Relaxed structures: Ia-3 Y2O3(110) on F-43m InAs(110)

2 cells of Y2O3(110) on 6 of InAs(110), with [001] along [1-1-1]; the film is strained by −0.4% and −0.4% in the plane and +0.4% along its normal. The learned potential PET-MAD placed the film on the substrate, for up to three pairs of terminations. DFT then relaxed up to 6 Å on each side of the interface, with the rest of the substrate held and the rest of the film rigid, and the same atoms of each slab alone.

The strained slab of Ia-3 Y2O3(110) alone (120 O and 80 Y atoms), relaxed in r2SCAN+rVV10:
200
Lattice="8.6093 6.0877 0 -8.6093 12.1754 0 0 0 30.72" pbc="T T F"
O 3.89 2.935 6.733
O 5.337 8.761 6.747
O -3.273 11.805 6.747
O 3.89 12.067 6.733
O -0.415 4.153 6.816
Y -0.409 6.342 6.783
O -0.415 13.285 6.817
Y -0.409 15.473 6.783
O -0.802 8.501 6.942
O -0.802 17.633 6.942
Y 1.788 3.707 6.982
Y 6.073 6.772 6.996
Y -2.537 9.816 6.996
Y 1.788 12.838 6.982
O 1.442 1.601 7.131
O 1.638 6.03 7.067
O 1.442 10.732 7.131
O 1.639 15.162 7.067
Y 3.518 9.914 7.168
Y -5.091 12.958 7.168
Y -1.878 3.692 8.366
O 4.797 5.779 8.366
O -3.813 8.823 8.365
Y -1.878 12.824 8.366
O -1.672 6.034 8.496
O -1.672 15.166 8.496
Y 0.433 0.424 8.62
Y 0.433 9.556 8.62
Y 4.72 3.529 8.69
Y -3.889 6.573 8.69
O 2.439 8.555 8.654
O -6.17 11.599 8.654
O 7 7.575 8.765
O -1.609 10.619 8.765
O 2.533 4.059 9.011
Y 2.694 6.385 8.977
Y -5.915 9.429 8.977
O 4.61 10.431 9.02
O 2.533 13.191 9.011
O -3.999 13.475 9.02
O 1.459 1.497 10.43
O -0.89 4.008 10.413
Y 5.936 6.349 10.382
Y -2.673 9.392 10.382
O 1.459 10.629 10.43
O -0.89 13.139 10.413
O -0.541 8.536 10.51
O -0.541 17.667 10.51
Y -0.959 6.342 10.614
Y 3.339 9.411 10.601
Y -5.271 12.455 10.601
Y -0.958 15.474 10.614
O 1.243 6.023 10.684
O 1.243 15.155 10.684
Y 1.319 3.686 10.843
O 5.497 4.189 10.756
O -3.112 7.232 10.755
O 3.911 7.22 10.769
O -4.698 10.264 10.769
Y 1.319 12.817 10.843
Y 0.254 0.644 12.224
O 6.615 7.338 12.234
Y 0.254 9.776 12.224
O 4.702 10.264 12.151
O -1.995 10.382 12.234
O -3.907 13.308 12.151
O 2.865 4.301 12.392
O 2.865 13.433 12.392
Y -1.756 3.502 12.47
Y 2.548 6.548 12.471
Y -6.061 9.592 12.471
Y -1.756 12.634 12.47
O 2.231 8.792 12.552
O -6.378 11.836 12.552
O -1.518 5.753 12.708
Y -3.767 6.359 12.718
O -1.518 14.884 12.708
Y -3.767 15.49 12.718
O 0.393 2.827 12.789
O 0.393 11.959 12.789
Y 3.762 9.4 14.103
Y -4.848 12.444 14.103
O 1.206 5.878 14.188
O 8.217 5.878 14.197
O -0.393 8.922 14.197
O 1.206 15.01 14.188
Y 6.061 6.746 14.35
O 3.853 7.079 14.261
Y -2.548 9.79 14.35
O -4.756 10.123 14.261
Y 1.746 3.697 14.35
O 5.639 4.551 14.439
O -2.97 7.595 14.439
Y 1.746 12.828 14.35
O 5.965 9.07 14.505
O 3.625 11.591 14.512
O -2.645 12.114 14.505
O -4.984 14.635 14.512
Y -0.817 6.736 14.598
Y -0.817 15.867 14.598
O 0.477 2.71 15.909
O 0.477 11.841 15.909
Y 2.419 6.741 15.981
O 2.599 9.065 15.992
Y -6.19 9.785 15.981
O -6.011 12.108 15.992
Y 0.396 0.457 16.23
Y 4.698 3.503 16.23
O -1.899 5.5 16.151
Y -3.911 6.547 16.23
Y 0.396 9.589 16.23
O -1.899 14.632 16.151
O 2.687 4.55 16.31
O 2.687 13.681 16.31
Y -1.627 3.307 16.476
O 6.802 7.071 16.466
O 0.314 7.337 16.549
O -1.807 10.115 16.466
Y -1.627 12.439 16.476
O 0.315 16.468 16.549
Y 1.605 3.312 17.862
O 5.775 4.546 17.946
O -2.834 7.59 17.946
Y 1.605 12.443 17.862
O 3.437 7.066 17.954
O -5.172 10.11 17.954
O 3.76 11.584 18.02
O -4.849 14.628 18.02
Y -0.957 6.352 18.109
Y 3.34 9.391 18.109
Y -5.27 12.435 18.109
Y -0.957 15.484 18.109
O 5.548 9.056 18.198
O -3.061 12.1 18.198
O 1.183 1.125 18.263
O -0.415 4.169 18.27
O 1.183 10.257 18.263
O -0.415 13.301 18.27
Y 5.64 6.739 18.356
Y -2.969 9.783 18.356
Y 4.548 3.69 19.745
O 2.304 4.288 19.747
Y -4.061 6.733 19.745
O 0.392 7.231 19.655
O 2.304 13.419 19.747
O 0.392 16.363 19.655
O 7.169 7.34 19.919
O -1.441 10.384 19.919
Y -1.773 3.496 19.979
Y 2.552 6.543 19.966
Y -6.057 9.587 19.966
Y -1.773 12.628 19.979
O -2.089 5.746 20.052
O -2.089 14.877 20.052
O 2.789 8.796 20.242
Y 0.54 9.388 20.201
O -5.821 11.84 20.242
Y -8.069 12.432 20.201
O 4.705 5.883 20.319
O -3.904 8.927 20.319
Y -0.587 6.326 21.628
Y -0.587 15.458 21.628
O 3.869 2.799 21.697
O -0.471 4.038 21.733
O 5.5 8.929 21.736
O 3.869 11.93 21.697
O -3.11 11.972 21.736
O -0.471 13.169 21.733
Y 1.72 3.674 21.879
Y 1.72 12.806 21.879
O 1.322 1.455 21.996
O 1.656 6.007 21.974
Y 6.048 6.758 21.959
O -0.68 8.544 22.032
Y -2.562 9.802 21.959
O 1.322 10.586 21.996
O 1.656 15.139 21.974
O -0.68 17.676 22.032
Y 3.461 9.705 22.272
Y -5.148 12.749 22.272
Y -1.971 3.738 23.441
O 4.715 5.756 23.381
O -1.778 6.009 23.416
O -3.894 8.8 23.381
Y -1.971 12.87 23.441
O -1.778 15.14 23.416
Y 0.355 0.419 23.591
Y 4.666 3.444 23.621
Y -3.943 6.488 23.621
Y 0.355 9.551 23.591
O 2.239 8.41 23.73
O -6.37 11.453 23.73
Y 2.722 6.251 23.806
O 7.242 7.751 23.772
Y -5.887 9.295 23.806
O -1.367 10.795 23.772
O 2.473 4.089 23.924
O 2.473 13.221 23.924
O 4.635 10.433 23.988
O -3.974 13.477 23.988

The interface (66 As, 66 In, 120 O and 80 Y atoms), relaxed in r2SCAN+rVV10:
332
Lattice="8.6093 6.0877 0 -8.6093 12.1754 0 0 0 56" pbc="T T F"
As 2.158 1.722 7.317
As -2.147 7.81 7.317
As 2.158 7.81 7.317
As 6.462 7.81 7.317
As -2.147 13.897 7.317
As 2.158 13.897 7.317
In 0.003 0.433 8.05
In -4.302 6.521 8.05
In 0.003 6.521 8.05
In 4.308 6.521 8.05
In -4.302 12.609 8.05
In 0.003 12.609 8.05
In -2.143 3.034 9.629
In 2.162 3.034 9.629
In -6.447 9.122 9.629
In -2.143 9.122 9.629
In 2.162 9.122 9.629
In -2.143 15.209 9.629
As 0.009 4.554 9.751
As 4.314 4.554 9.751
As -4.296 10.642 9.751
As 0.009 10.642 9.751
As 4.314 10.642 9.751
As 0.009 16.73 9.751
As 2.156 1.553 11.844
As -2.148 7.641 11.844
As 2.156 7.641 11.844
As 6.461 7.641 11.844
As -2.148 13.729 11.844
As 2.156 13.729 11.844
In 0.003 0.021 11.903
In -4.301 6.109 11.903
In 0.003 6.109 11.903
In 4.308 6.109 11.903
In -4.301 12.197 11.903
In 0.003 12.197 11.903
In -2.152 3.044 14.02
In 2.152 3.044 14.02
As 0 4.566 14.02
As 4.305 4.566 14.02
In -6.457 9.132 14.02
In -2.152 9.132 14.02
In 2.152 9.132 14.02
As -4.305 10.654 14.02
As 0 10.653 14.02
As 4.305 10.653 14.02
In -2.152 15.219 14.02
As 0 16.741 14.02
In 0 0 16.173
As 2.152 1.522 16.173
In -4.305 6.088 16.173
In 0 6.088 16.173
In 4.305 6.088 16.173
As -2.152 7.61 16.173
As 2.152 7.61 16.173
As 6.457 7.61 16.173
In -4.305 12.175 16.173
In 0 12.175 16.173
As -2.152 13.697 16.173
As 2.152 13.697 16.173
In -2.152 3.044 18.325
In 2.152 3.044 18.325
As 0 4.566 18.325
As 4.305 4.566 18.325
In -6.457 9.132 18.325
In -2.152 9.132 18.325
In 2.152 9.132 18.325
As -4.305 10.654 18.325
As 0 10.653 18.325
As 4.305 10.653 18.325
In -2.152 15.219 18.325
As 0 16.741 18.325
In 0 0 20.477
As 2.152 1.522 20.477
In -4.305 6.088 20.477
In 0 6.088 20.477
In 4.305 6.088 20.477
As -2.152 7.61 20.477
As 2.152 7.61 20.477
As 6.457 7.61 20.477
In -4.305 12.175 20.477
In 0 12.175 20.477
As -2.152 13.697 20.477
As 2.152 13.697 20.477
In -2.152 3.044 22.63
In 2.152 3.044 22.63
As 0 4.566 22.63
As 4.305 4.566 22.63
In -6.457 9.132 22.63
In -2.152 9.132 22.63
In 2.152 9.132 22.63
As -4.305 10.654 22.63
As 0 10.653 22.63
As 4.305 10.653 22.63
In -2.152 15.219 22.63
As 0 16.741 22.63
As -2.155 7.531 24.713
In -4.318 12.275 24.663
In -0.074 12.254 24.684
As 2.153 13.646 24.7
As 2.115 1.564 24.797
In 0.041 6.074 24.767
In 8.588 6.076 24.824
As 2.218 7.572 24.76
As 6.444 7.605 24.788
In 4.305 12.111 24.824
In 4.338 5.988 24.907
As -2.192 13.823 24.872
As -4.375 10.517 26.648
As 0.027 10.487 26.622
In -2.179 9.101 26.798
In 2.032 15.149 26.83
As 0.021 4.528 26.937
In 2.284 9.114 26.892
In 2.255 3.073 26.982
In 6.452 9.06 26.991
As -0.05 16.742 27.02
As 4.38 10.707 27.071
In -2.278 15.312 27.147
As 4.249 4.76 27.287
In -4.269 12.441 28.297
In -0.008 12.379 28.326
In 0.04 6.631 28.456
As 2.015 13.787 29.033
In 0.088 0.071 29.145
In -4.207 6.452 29.057
As -2.095 7.951 29.141
As 6.45 7.738 29.236
As -2.108 13.604 29.231
As -6.35 13.754 29.161
As 1.963 8.169 29.302
In 3.952 6.501 29.679
O -4.014 5.781 31.115
O -0.155 17.399 31.097
O 2.784 5.545 31.231
Y 4.421 9.644 31.486
O -6.05 8.632 31.604
Y -4.032 12.85 31.615
O -3.858 15.059 31.599
Y 2.579 3.343 31.717
Y 6.789 6.488 31.833
O 4.734 7.453 31.783
Y -1.776 9.521 31.778
O -3.667 10.685 31.811
Y 2.416 12.537 31.823
O -0.032 8.275 31.872
Y 0.533 15.316 31.874
Y 0.629 6.235 31.982
O 0.337 13.084 32.014
O 0.498 4.016 32.061
O 2.539 10.277 32.161
O -6.014 13.309 32.23
Y -4.868 9.384 33.195
O -0.693 1.386 33.344
Y 3.743 6.213 33.332
O 5.535 10.025 33.3
O -2.744 8.455 33.397
O -0.725 10.553 33.394
O 5.916 5.441 33.502
Y -3.136 6.242 33.474
Y 1.133 9.268 33.503
O -3.014 13.099 33.489
O -0.942 5.905 33.646
O -6.97 10.234 33.619
Y -7.381 12.384 33.576
O -0.902 15.076 33.644
Y -3.11 15.398 33.586
Y -0.799 3.638 33.749
O 3.314 4.076 33.739
O 1.732 7.037 33.696
O 3.376 13.144 33.702
Y -0.823 12.756 33.814
O 2.521 10.152 35.14
Y 6.698 6.666 35.243
O 4.443 7.244 35.198
Y -1.942 9.68 35.194
O -4.189 10.283 35.202
O -6.098 13.195 35.154
O 0.681 4.199 35.363
Y 0.347 6.443 35.447
Y 4.658 9.502 35.418
O 0.716 13.35 35.364
Y 0.38 15.593 35.421
O 0.042 8.682 35.503
Y -3.928 12.533 35.47
O 0.053 17.848 35.523
O -3.647 5.666 35.616
O -1.787 2.748 35.722
Y 2.663 3.213 35.693
Y 2.68 12.339 35.678
O -3.713 14.78 35.706
O -1.78 11.837 35.778
Y 1.581 9.3 37.067
Y -7.028 12.344 37.067
O -0.972 5.78 37.152
O 6.04 5.781 37.159
O 1.673 6.982 37.226
O -2.569 8.825 37.159
O -6.936 10.026 37.226
O -0.972 14.912 37.152
Y -0.431 3.598 37.314
Y 3.88 6.648 37.314
Y -4.729 9.692 37.314
Y -0.431 12.73 37.314
O 3.46 4.454 37.403
O -5.149 7.498 37.403
O 1.446 2.36 37.476
O 3.784 8.97 37.469
O 1.446 11.491 37.476
O -4.826 12.014 37.469
Y -2.995 6.638 37.562
Y -2.995 15.77 37.562
O -1.701 2.61 38.874
Y 0.242 6.641 38.947
O -1.701 11.742 38.874
Y 0.242 15.772 38.947
O 0.42 8.964 38.956
O -8.19 12.007 38.956
O 4.533 11.486 39.114
O -4.076 14.53 39.114
Y 2.521 3.402 39.193
Y 6.827 6.446 39.193
Y -1.782 9.489 39.193
Y 2.521 12.534 39.193
O 0.51 4.45 39.274
O 0.51 13.581 39.274
O 4.625 6.971 39.43
Y 4.804 9.294 39.44
O -3.984 10.015 39.43
Y -3.805 12.338 39.44
O -1.863 7.238 39.512
O -1.863 16.369 39.512
Y -0.573 3.209 40.825
Y -0.573 12.34 40.825
O 3.599 4.444 40.91
O 1.262 6.966 40.919
O -5.01 7.488 40.91
O 1.262 16.098 40.919
O 1.585 2.349 40.984
O 1.584 11.48 40.984
Y -3.133 6.252 41.073
Y 1.163 9.288 41.072
Y -7.447 12.332 41.072
Y -3.133 15.384 41.073
O -2.593 4.068 41.234
O 7.613 7.11 41.227
O 3.372 8.954 41.161
O -0.996 10.154 41.227
O -5.237 11.998 41.161
O -2.593 13.2 41.234
Y 3.465 6.637 41.32
Y -5.144 9.681 41.32
O -1.78 7.12 42.632
O -1.78 16.251 42.632
Y 2.381 3.589 42.704
O 0.131 4.194 42.714
Y 2.381 12.72 42.704
O 0.131 13.325 42.714
O 4.991 7.246 42.874
O -3.619 10.29 42.874
Y 0.371 6.445 42.952
Y 4.674 9.492 42.952
O 4.358 11.737 43.032
Y -3.935 12.536 42.952
O -4.251 14.781 43.032
Y 0.371 15.577 42.952
Y 6.967 6.258 43.198
O 0.609 8.697 43.188
Y -1.642 9.302 43.198
O -8 11.741 43.188
O 2.521 5.771 43.272
O -6.088 8.815 43.272
Y -2.706 6.265 44.584
Y -2.706 15.396 44.584
O 1.725 2.714 44.665
O -2.629 3.926 44.736
O 3.311 8.814 44.651
O 1.725 11.845 44.665
O -5.298 11.858 44.651
O -2.629 13.057 44.736
Y -0.427 3.604 44.809
Y 3.88 6.623 44.827
Y -4.729 9.667 44.827
Y -0.427 12.735 44.809
O -0.847 1.41 44.913
O -0.847 10.542 44.913
O 5.762 5.408 44.99
O -0.494 5.939 45.01
O -2.847 8.452 44.99
Y 1.288 9.685 45.042
Y -7.321 12.728 45.042
O -0.494 15.07 45.01
O 2.611 5.609 46.408
O -3.914 5.89 46.415
O -5.999 8.653 46.408
O -3.914 15.021 46.415
Y 4.535 9.648 46.451
Y -4.074 12.692 46.451
Y 2.504 3.377 46.74
O 0.223 8.459 46.657
Y 2.504 12.508 46.74
O 0.223 17.591 46.657
Y 6.79 6.473 46.809
O 4.782 7.478 46.774
Y -1.82 9.517 46.809
O -3.827 10.522 46.774
O 0.283 3.906 46.931
O 0.283 13.037 46.931
Y 0.487 6.259 47.065
O 2.432 10.255 47.055
O -6.177 13.299 47.055
Y 0.487 15.39 47.065
O 5.782 5.305 48.299
Y 3.7 6.118 48.269
O -2.828 8.349 48.299
Y -4.909 9.162 48.269
Y -3.174 6.24 48.448
Y 1.156 9.268 48.433
O 5.578 10.001 48.359
Y -7.453 12.312 48.433
O -3.032 13.045 48.359
Y -3.174 15.372 48.448
O -0.588 1.44 48.488
O -0.588 10.571 48.488
O -0.969 5.79 48.615
O -0.969 14.922 48.615
Y -0.982 3.603 48.652
O 3.331 3.964 48.693
O 1.884 7.277 48.687
O -6.726 10.321 48.687
Y -0.982 12.735 48.652
O 3.331 13.096 48.693

The strained slab of Ia-3 Y2O3(110) alone (120 O and 80 Y atoms), relaxed in r2SCAN+rVV10:
200
Lattice="8.6093 6.0877 0 -8.6093 12.1754 0 0 0 30.72" pbc="T T F"
O 2.586 5.587 6.729
O -6.024 8.631 6.729
O -3.874 5.849 6.792
O -3.874 14.98 6.792
Y 4.498 9.771 6.92
Y -4.112 12.815 6.92
O 4.98 7.617 7.004
O -0.029 8.269 6.957
O -3.63 10.66 7.004
O -0.03 17.4 6.956
Y 2.548 3.447 7.102
Y 6.86 6.47 7.135
Y -1.75 9.514 7.136
Y 2.548 12.579 7.102
O 0.388 3.93 7.307
Y 0.581 6.201 7.289
O 0.387 13.061 7.307
Y 0.581 15.333 7.289
O 2.511 10.268 7.356
O -6.099 13.312 7.356
Y 3.757 6.316 8.454
Y -4.852 9.36 8.454
O -0.716 1.395 8.685
O 5.893 5.439 8.729
O -2.717 8.483 8.729
O 5.555 10.03 8.747
O -0.716 10.527 8.685
O -3.054 13.074 8.747
Y -3.115 6.263 8.842
Y 1.165 9.268 8.77
Y -7.445 12.312 8.77
Y -3.115 15.394 8.842
O 3.349 4.094 9.023
O -0.924 5.901 8.986
O 1.72 7.098 8.984
O -6.889 10.142 8.984
O 3.349 13.226 9.023
O -0.924 15.032 8.986
Y -0.812 3.618 9.097
Y -0.812 12.75 9.097
O 2.511 10.146 10.402
O -6.099 13.19 10.402
Y 6.674 6.645 10.52
O 4.43 7.237 10.478
Y -1.935 9.689 10.52
O -4.179 10.281 10.478
O 0.697 4.196 10.665
Y 0.378 6.447 10.743
O 0.697 13.327 10.665
Y 0.378 15.578 10.743
O 0.048 8.689 10.796
Y 4.662 9.486 10.757
Y -3.947 12.53 10.757
O 0.048 17.82 10.796
Y 2.669 3.205 10.978
O -3.698 5.655 10.973
Y 2.669 12.336 10.978
O -3.698 14.787 10.973
O -1.785 2.715 11.06
O -1.785 11.847 11.06
O -0.977 5.774 12.448
Y 1.576 9.294 12.363
Y -7.033 12.338 12.363
O -0.977 14.905 12.448
O 6.035 5.774 12.455
O 1.668 6.976 12.522
O -2.574 8.818 12.455
O -6.941 10.019 12.522
Y -0.436 3.592 12.61
Y 3.875 6.641 12.61
Y -4.734 9.685 12.61
Y -0.436 12.723 12.61
O 3.455 4.448 12.699
O -5.154 7.491 12.699
O 1.441 2.353 12.772
O 3.779 8.963 12.765
O 1.441 11.485 12.772
O -4.831 12.007 12.765
Y -3 6.632 12.857
Y -3 15.764 12.857
O -1.706 2.604 14.17
Y 0.237 6.635 14.242
O -1.706 11.736 14.17
Y 0.237 15.766 14.242
O 0.415 8.957 14.252
O -8.195 12.001 14.252
O 4.528 11.479 14.41
O -4.081 14.523 14.41
Y 2.515 3.396 14.489
Y 6.822 6.439 14.489
Y -1.787 9.483 14.489
Y 2.515 12.528 14.489
O 0.505 4.443 14.57
O 0.505 13.575 14.57
O 4.62 6.964 14.726
Y 4.799 9.287 14.736
O -3.989 10.008 14.726
Y -3.81 12.331 14.736
O -1.868 7.232 14.808
O -1.868 16.363 14.808
Y -0.578 3.203 16.121
Y -0.578 12.334 16.121
O 3.594 4.438 16.206
O 1.257 6.96 16.215
O -5.015 7.482 16.206
O 1.257 16.091 16.215
O 1.58 2.343 16.279
O 1.579 11.474 16.279
Y -3.138 6.246 16.369
Y 1.158 9.282 16.368
Y -7.452 12.325 16.368
Y -3.138 15.377 16.369
O -2.598 4.062 16.53
O 7.608 7.103 16.523
O 3.367 8.948 16.457
O -1.001 10.147 16.523
O -5.242 11.992 16.457
O -2.598 13.194 16.53
Y 3.46 6.631 16.616
Y -5.149 9.675 16.616
O -1.785 7.113 17.928
O -1.785 16.245 17.928
Y 2.376 3.582 18
O 0.126 4.187 18.01
Y 2.376 12.714 18
O 0.126 13.319 18.01
Y 0.366 6.439 18.248
O 4.986 7.24 18.17
Y 4.669 9.485 18.248
O -3.624 10.284 18.17
Y -3.94 12.529 18.248
Y 0.366 15.57 18.248
O 4.353 11.731 18.328
O -4.256 14.775 18.328
Y 6.962 6.252 18.494
O 0.604 8.691 18.484
Y -1.647 9.296 18.494
O -8.005 11.735 18.484
O 2.516 5.765 18.568
O -6.093 8.809 18.568
Y -2.711 6.258 19.88
O 3.306 8.808 19.947
O -5.304 11.852 19.947
Y -2.711 15.39 19.88
O 1.72 2.707 19.961
O -2.634 3.919 20.032
O 1.72 11.839 19.961
O -2.634 13.051 20.032
Y -0.432 3.597 20.105
Y 3.875 6.617 20.123
Y -4.734 9.661 20.123
Y -0.432 12.729 20.105
O -0.852 1.404 20.209
O -0.852 10.536 20.209
O 5.757 5.402 20.286
O -0.499 5.933 20.306
O -2.852 8.446 20.286
Y 1.283 9.678 20.338
Y -7.326 12.722 20.338
O -0.499 15.064 20.306
O 2.606 5.603 21.704
O -3.919 5.883 21.711
O -6.004 8.647 21.704
Y 4.53 9.642 21.747
Y -4.079 12.686 21.747
O -3.919 15.015 21.711
Y 2.499 3.37 22.036
O 0.218 8.453 21.953
Y 2.499 12.502 22.036
O 0.218 17.585 21.953
Y 6.785 6.467 22.105
O 4.777 7.472 22.07
Y -1.825 9.511 22.105
O -3.832 10.516 22.07
O 0.278 3.899 22.227
O 0.278 13.031 22.227
Y 0.482 6.252 22.361
O 2.427 10.249 22.351
O -6.182 13.293 22.351
Y 0.482 15.384 22.361
O 5.777 5.298 23.595
Y 3.696 6.112 23.565
O -2.833 8.342 23.595
Y -4.914 9.156 23.565
Y -3.179 6.234 23.744
Y 1.151 9.261 23.729
O 5.573 9.995 23.655
Y -7.458 12.305 23.729
O -3.037 13.038 23.655
Y -3.179 15.365 23.744
O -0.593 1.433 23.784
O -0.593 10.565 23.784
Y -0.987 3.597 23.948
O -0.974 5.784 23.911
Y -0.987 12.729 23.948
O -0.974 14.915 23.911
O 3.326 3.958 23.989
O 1.879 7.271 23.982
O -6.731 10.314 23.982
O 3.326 13.089 23.989
